Relaxed point defects in AgAlSeS (Pna21)

Each is one defect in a periodic cell, named by the atoms that it adds and removes. Nearby atoms may have rearranged, and its site needn't be the most stable one. Unless it was free, the lattice is the bulk crystal's, which may come from another functional.

Be in place of one Al atom (Ag16Al15BeS16Se16, charge +1), loosely relaxed in r2SCAN+rVV10:
64
Lattice="-6.6531 -8.1816 6.6322 6.6531 -8.1816 6.6322 -6.6531 8.1816 6.6322" pbc="T T T"
S -2.631 -1.188 2.694
S 0.702 -2.877 2.756
Al -0.458 -1.014 3.313
Se -3.632 -3.229 5.655
Se -0.367 -0.923 5.703
S 2.544 -7.104 5.963
S -4.003 -6.984 6.029
S -4.005 1.195 5.996
S -0.633 -5.257 6.053
Al 3.752 -5.365 6.637
Al -6.176 1.063 6.623
Al -2.834 3.031 6.621
Al 0.408 -7.156 6.665
Al -2.808 -5.204 6.675
Ag 0.636 -3.135 6.85
Ag -2.84 -0.936 6.758
Be -5.836 -7.099 6.858
Ag -5.676 -2.508 6.975
Ag -6.032 4.6 7.048
Se 0.39 -7.254 9.046
Se -6.21 -7.247 8.979
Se -2.952 -5.009 9.043
Se 3.714 -5.029 8.997
Se -6.327 0.942 9.01
Se -2.902 3.139 9.009
S 0.696 -11.051 9.319
S -2.65 -9.418 9.317
S -9.328 -1.215 9.323
S -2.69 -1.153 9.287
S -5.982 -2.889 9.364
S 0.623 -2.787 9.408
Al -0.531 -0.894 9.841
Al 2.87 -11.214 9.922
Al -3.774 -11.246 9.979
Al -0.497 -9.244 9.956
Ag -0.509 -4.961 10.037
Al -3.799 -3.01 9.966
Al -7.169 -1.058 9.979
Ag -3.821 -7.313 10.09
Ag 2.828 -7.278 10.127
Ag -7.143 -5.046 10.052
Ag -3.91 0.94 10.081
Ag -7.15 3.193 10.184
Se -0.535 -9.059 12.334
Se -3.692 -3.174 12.343
Se -0.65 -0.188 12.294
S -0.771 -14.243 12.381
Se -3.554 -11.467 12.356
Se -10.441 -3.154 12.358
Se -7.115 -0.964 12.358
S -0.681 -5.31 12.542
S -3.987 -6.971 12.575
S -7.334 -5.256 12.563
Al -6.153 -7.074 13.191
Al -2.819 -5.174 13.27
Ag -6.137 -3.193 13.441
Ag -2.979 -9.096 13.486
Ag -2.918 -0.991 13.507
Ag -9.529 -0.89 13.468
Se -6.169 -7.177 15.573
Se -2.901 -5.03 15.644
Al -3.842 -11.207 16.598
Ag -7.087 -4.948 16.702
Ag -3.782 -7.271 16.813

Be in place of one Al atom (Ag16Al15BeS16Se16, charge +3), loosely relaxed in r2SCAN+rVV10:
64
Lattice="-6.6531 -8.1816 6.6322 6.6531 -8.1816 6.6322 -6.6531 8.1816 6.6322" pbc="T T T"
Se -0.172 -0.38 0.438
S -2.694 -1.302 2.83
S 0.598 -3.066 2.87
Al -0.602 -1.338 3.645
Se -3.651 -3.142 5.738
S 2.727 -6.996 5.925
S -4.026 -6.937 5.924
S -3.996 1.28 5.894
S -0.644 -5.337 5.985
Se -0.363 -0.906 6.016
Be -5.986 -6.716 6.245
Al 0.541 -7.163 6.598
Al -2.813 -5.177 6.62
Al 3.913 -5.173 6.602
Al -6.143 1.118 6.586
Al -2.831 3.095 6.567
Ag 0.641 -3.376 6.847
Ag -6.085 -3.068 6.791
Ag -3.027 -0.804 6.841
Ag -6.092 5.122 6.959
Al -0.533 -1.21 8.707
Se 0.379 -7.276 8.986
Se -2.977 -5.058 9.015
Se 3.719 -5.064 8.988
Se -6.25 0.863 8.965
Se -2.947 3.169 8.954
Se -6.359 -7.534 9.161
S 0.603 -11.11 9.262
S -2.717 -9.411 9.256
S -5.979 -2.954 9.309
S -2.672 -1.175 9.325
S 0.607 -2.997 9.375
Al -0.533 -9.267 9.912
Al -7.147 -1.118 9.927
Al 2.719 -11.288 10.004
Al -3.828 -11.24 9.983
Ag -3.846 -7.314 10.042
Ag 2.774 -7.321 10.034
Ag -7.185 -5.073 10.009
Al -3.81 -3.034 9.954
Ag -3.863 0.963 10.048
Ag -7.28 2.966 10.123
Ag -0.614 -5.118 10.162
Se -0.394 -9.061 12.29
Se -10.445 -3.097 12.289
Se -7.066 -0.939 12.306
Se -3.644 -11.328 12.363
Se -3.602 -3.03 12.351
S -3.952 -6.883 12.535
S -7.306 -5.229 12.525
S -0.575 -13.371 12.601
S -0.594 -5.156 12.67
Al -6.071 -6.939 13.298
Al -2.785 -5.07 13.254
Ag -2.806 -8.998 13.375
Ag -6.067 -3.164 13.372
Ag -9.488 -0.83 13.399
Ag -2.842 -0.796 13.612
Se -3 -5.053 15.641
Se -6.222 -7.262 15.653
S -2.654 -9.42 15.871
Al -3.83 -11.218 16.521
Ag -3.755 -7.338 16.722
Ag -7.242 -5.008 16.739

Be in place of one Al atom (Ag16Al15BeS16Se16, charge +2, atomic moments summing to 0.7 μB), loosely relaxed in r2SCAN+rVV10:
64
Lattice="-6.6531 -8.1816 6.6322 6.6531 -8.1816 6.6322 -6.6531 8.1816 6.6322" pbc="T T T"
Se -0.171 -0.394 0.408
S -2.698 -1.286 2.827
S 0.601 -3.054 2.878
Al -0.604 -1.322 3.629
Se -3.655 -3.147 5.733
S 2.718 -6.996 5.939
S -4.026 -6.932 5.935
S -4.002 1.282 5.909
S -0.651 -5.327 5.985
Se -0.363 -0.902 6.007
Be -5.986 -6.722 6.248
Al 0.53 -7.155 6.598
Al -2.817 -5.172 6.622
Al 3.911 -5.176 6.608
Al -6.152 1.115 6.592
Al -2.836 3.095 6.581
Ag -6.092 -3.062 6.793
Ag -3.023 -0.811 6.824
Ag 0.645 -3.372 6.85
Ag -6.084 5.103 6.971
Al -0.535 -1.214 8.708
Se 0.38 -7.286 8.977
Se -2.984 -5.057 9.013
Se 3.719 -5.059 8.993
Se -6.242 0.858 8.965
Se -2.943 3.178 8.961
Se -6.356 -7.537 9.137
S 0.615 -11.103 9.262
S -2.71 -9.419 9.251
S -5.979 -2.944 9.307
S -2.673 -1.18 9.314
S 0.612 -2.996 9.375
Al -0.531 -9.266 9.909
Al -3.81 -3.037 9.942
Al -7.149 -1.11 9.922
Al 2.733 -11.283 10
Al -3.829 -11.241 9.987
Ag -7.181 -5.063 10.02
Ag -3.838 -7.329 10.053
Ag 2.78 -7.309 10.052
Ag -3.849 0.97 10.07
Ag -7.281 2.961 10.121
Ag -0.609 -5.129 10.162
Se -0.397 -9.052 12.284
Se -10.443 -3.107 12.287
Se -3.6 -3.037 12.339
Se -7.071 -0.934 12.303
Se -3.639 -11.338 12.363
S -3.966 -6.878 12.534
S -7.312 -5.227 12.536
S -0.574 -13.375 12.61
S -0.605 -5.165 12.667
Al -6.078 -6.939 13.308
Al -2.79 -5.072 13.259
Ag -2.815 -8.99 13.369
Ag -6.064 -3.155 13.37
Ag -9.505 -0.84 13.391
Ag -2.833 -0.813 13.592
Se -3.01 -5.048 15.635
Se -6.224 -7.271 15.66
S -2.65 -9.424 15.855
Al -3.825 -11.216 16.521
Ag -3.742 -7.352 16.74
Ag -7.233 -4.994 16.752

Be in place of one Al atom (Ag40Al39BeS40Se40, charge -1), relaxed in r2SCAN+rVV10:
160
Lattice="0 16.3632 0 6.6531 8.1816 -13.2644 -13.3061 8.1816 -6.6322" pbc="T T T"
Se -6.275 17.266 -17.649
Se -2.927 19.526 -17.494
Se -6.266 25.467 -17.498
Se -2.933 27.709 -17.502
S -2.665 15.16 -17.23
S -5.998 21.641 -17.228
S -2.661 23.334 -17.223
S -5.993 29.837 -17.241
Al -3.837 13.344 -16.586
Al -7.127 15.343 -16.625
Al -0.511 15.294 -16.569
Al -3.836 21.507 -16.579
Al -7.147 23.465 -16.574
Al -0.5 23.478 -16.567
Ag -3.94 17.26 -16.466
Ag -7.103 19.451 -16.461
Ag -0.497 19.568 -16.419
Ag -3.826 25.438 -16.416
Ag -7.15 27.749 -16.414
Ag -0.498 27.742 -16.414
Se -3.721 13.196 -14.193
Se 2.957 13.163 -14.179
Se -7.047 15.442 -14.218
Se -0.386 15.428 -14.182
Se -3.721 21.376 -14.187
Se 2.938 21.384 -14.179
Se -7.05 23.615 -14.184
Se -0.396 23.619 -14.182
S -0.668 11.06 -13.908
S -3.996 17.566 -13.934
S 2.666 17.567 -13.906
S -7.324 19.248 -13.929
S -0.666 19.246 -13.911
S -3.999 25.749 -13.907
S 2.662 25.738 -13.902
S -7.325 27.429 -13.907
Al -2.831 11.209 -13.256
Al 3.896 11.166 -13.256
Al -6.16 17.424 -13.275
Al 0.501 17.424 -13.257
Al -9.48 19.391 -13.256
Al -2.834 19.381 -13.263
Al 3.834 19.393 -13.254
Al 0.511 25.608 -13.25
Al -6.163 25.606 -13.249
Al -9.488 27.57 -13.242
Ag -6.164 13.184 -13.111
Ag 0.523 13.155 -13.105
Ag 3.827 15.449 -13.11
Ag -9.467 15.468 -13.108
Ag -2.832 15.471 -13.109
Ag -6.161 21.338 -13.097
Ag 0.503 21.347 -13.097
Ag -9.488 23.645 -13.093
Ag -2.832 23.644 -13.097
Ag 3.917 23.653 -13.122
Se 0.388 9.108 -10.863
Se -9.602 11.333 -10.86
Se -2.939 11.346 -10.868
Se 3.721 11.342 -10.866
Se -6.266 17.288 -10.882
Se 0.387 17.29 -10.872
Se -9.592 19.536 -10.87
Se -2.944 19.525 -10.875
Se 3.712 19.525 -10.868
Se -6.266 25.47 -10.861
S 3.993 6.971 -10.604
S -5.993 13.479 -10.601
S 0.663 13.479 -10.599
S -9.322 15.15 -10.6
S -2.663 15.152 -10.601
S 3.993 15.153 -10.598
S -5.996 21.666 -10.591
S 0.667 21.663 -10.592
S -2.662 23.333 -10.593
S -9.329 23.355 -10.59
Al -10.49 13.328 -9.924
Al -3.834 13.337 -9.935
Al 2.83 13.326 -9.946
Al -7.161 15.301 -9.944
Al -0.501 15.298 -9.936
Al -10.488 21.529 -9.926
Al -3.834 21.515 -9.936
Al 2.836 21.526 -9.939
Al -7.171 23.483 -9.924
Al -0.499 23.48 -9.933
Ag -3.828 9.069 -9.78
Ag 2.839 9.069 -9.787
Ag -7.163 11.384 -9.775
Ag -0.498 11.381 -9.781
Ag -10.476 17.259 -9.783
Ag -3.832 17.252 -9.784
Ag 2.828 17.252 -9.784
Ag -7.156 19.556 -9.783
Ag -0.504 19.565 -9.788
Ag -10.509 25.441 -9.687
Se 2.93 5.015 -7.553
Se 2.924 13.195 -7.558
Se -7.045 15.435 -7.558
Se -0.398 15.433 -7.554
Se -3.724 21.375 -7.553
Se -0.4 7.254 -7.547
Se -10.38 13.203 -7.545
Se -3.733 13.198 -7.549
Se -10.366 21.388 -7.545
Se -7.083 23.612 -7.537
S -4.011 9.389 -7.276
S 2.654 9.388 -7.277
S -7.363 11.049 -7.276
S -0.676 11.065 -7.275
S -10.644 17.569 -7.276
S -3.993 17.567 -7.28
S 2.657 17.569 -7.283
S -7.317 19.245 -7.278
S -0.671 19.243 -7.288
S -10.781 9.412 -7.234
Al -6.181 9.243 -6.621
Al 0.495 9.246 -6.614
Be -12.808 9.273 -6.647
Al -9.551 11.165 -6.626
Al -2.839 11.206 -6.615
Al -12.81 17.429 -6.621
Al -6.155 17.424 -6.619
Al 0.496 17.424 -6.609
Al -9.483 19.396 -6.624
Al -2.827 19.387 -6.613
Ag 0.496 4.979 -6.457
Ag -2.84 7.288 -6.461
Ag -9.567 7.368 -6.476
Ag -12.85 13.08 -6.481
Ag -6.184 13.144 -6.474
Ag -9.486 15.46 -6.464
Ag -6.162 21.355 -6.46
Ag -12.856 21.457 -6.512
Ag 0.493 13.168 -6.446
Ag -2.828 15.466 -6.449
Se -6.26 9.103 -4.233
Se 0.386 9.107 -4.23
Se -2.935 11.346 -4.231
Se -6.258 17.288 -4.234
Se 0.389 17.297 -4.242
Se -2.918 19.524 -4.234
S -5.981 5.296 -3.956
S 0.653 5.282 -3.958
S -2.658 6.969 -3.957
S -5.979 13.484 -3.969
S 0.66 13.495 -3.95
S -2.645 15.154 -3.955
Al -3.818 5.144 -3.293
Al -0.496 7.109 -3.293
Al -3.818 13.346 -3.299
Al -0.487 15.325 -3.233
Ag -0.492 3.176 -3.058
Ag -3.826 9.07 -3.148
Ag -0.493 11.389 -3.14
Ag -3.818 17.251 -3.139
Se -0.375 7.242 -0.91
Se -0.328 15.564 -0.897
S -0.624 2.774 -0.603
S -0.653 11.083 -0.632
